Relaxed surfaces of Sc2InN (P63/mmc)

Miller indices refer to the conventional cell with roughly a = 3.3 Å, c = 15.0 Å. A slab's termination, or an adsorbate's site, needn't be the most stable one. Unless it was free, the lattice is the bulk crystal's, which may come from another functional.

A (0001) slab (2 In, 2 N and 4 Sc atoms), relaxed in RPBE with the first 3 atoms held:
8
Lattice="3.3061 0 0 -1.6531 2.8632 0 0 0 27.4258" pbc="T T F"
In 1.653 0.954 12.429
Sc 0 1.909 14.996
N 0 0 16.203
Sc 1.653 0.954 7.429
N 0 0 8.676
Sc 0 1.909 9.855
Sc 1.653 0.954 17.426
In 0 1.909 20.016

A (0001) slab with CO added as an adsorbate (1 C, 6 In, 6 N, 1 O and 12 Sc atoms), relaxed in RPBE with the first 15 atoms held:
26
Lattice="0 5.7264 0 -4.9592 2.8632 0 0 0 27.4258" pbc="T T F"
In -3.306 1.909 6.159
In 0 1.909 6.159
In -1.653 4.772 6.159
Sc -1.653 0.954 8.75
Sc -3.306 3.818 8.75
Sc 0 3.818 8.75
N 0 0 9.973
N -1.653 2.863 9.973
N -3.306 5.726 9.973
Sc -3.306 1.909 11.179
Sc 0 1.909 11.179
Sc -1.653 4.772 11.179
In -1.653 0.954 13.746
In -3.306 3.818 13.746
In 0 3.818 13.746
Sc -3.306 1.909 16.302
Sc -0.014 1.913 16.358
Sc -1.663 4.783 16.358
N -4.946 2.855 17.451
N -1.644 2.874 17.494
N -3.311 5.713 17.494
Sc -3.326 3.73 18.743
Sc -4.893 6.742 18.743
Sc -1.762 1.017 18.776
C -3.261 1.882 19.964
O -4.39 2.534 20.294

A (0001) slab with CO added as an adsorbate (1 C, 6 In, 6 N, 1 O and 12 Sc atoms), relaxed in RPBE with the first 15 atoms held:
26
Lattice="0 5.7264 0 -4.9592 2.8632 0 0 0 27.4258" pbc="T T F"
In -3.306 1.909 6.159
In 0 1.909 6.159
In -1.653 4.772 6.159
Sc -1.653 0.954 8.75
Sc -3.306 3.818 8.75
Sc 0 3.818 8.75
N 0 0 9.973
N -1.653 2.863 9.973
N -3.306 5.726 9.973
Sc -3.306 1.909 11.179
Sc 0 1.909 11.179
Sc -1.653 4.772 11.179
In -1.653 0.954 13.746
In -3.306 3.818 13.746
In 0 3.818 13.746
Sc -3.29 1.9 16.315
Sc -0.014 1.924 16.325
Sc -1.673 4.777 16.324
N -4.939 2.852 17.371
N -1.652 2.864 17.576
N -3.307 5.725 17.576
Sc -3.38 3.777 18.718
Sc -0.002 3.901 18.718
Sc -1.586 0.915 18.76
C -0.096 0.056 20.032
O -3.896 2.25 20.213
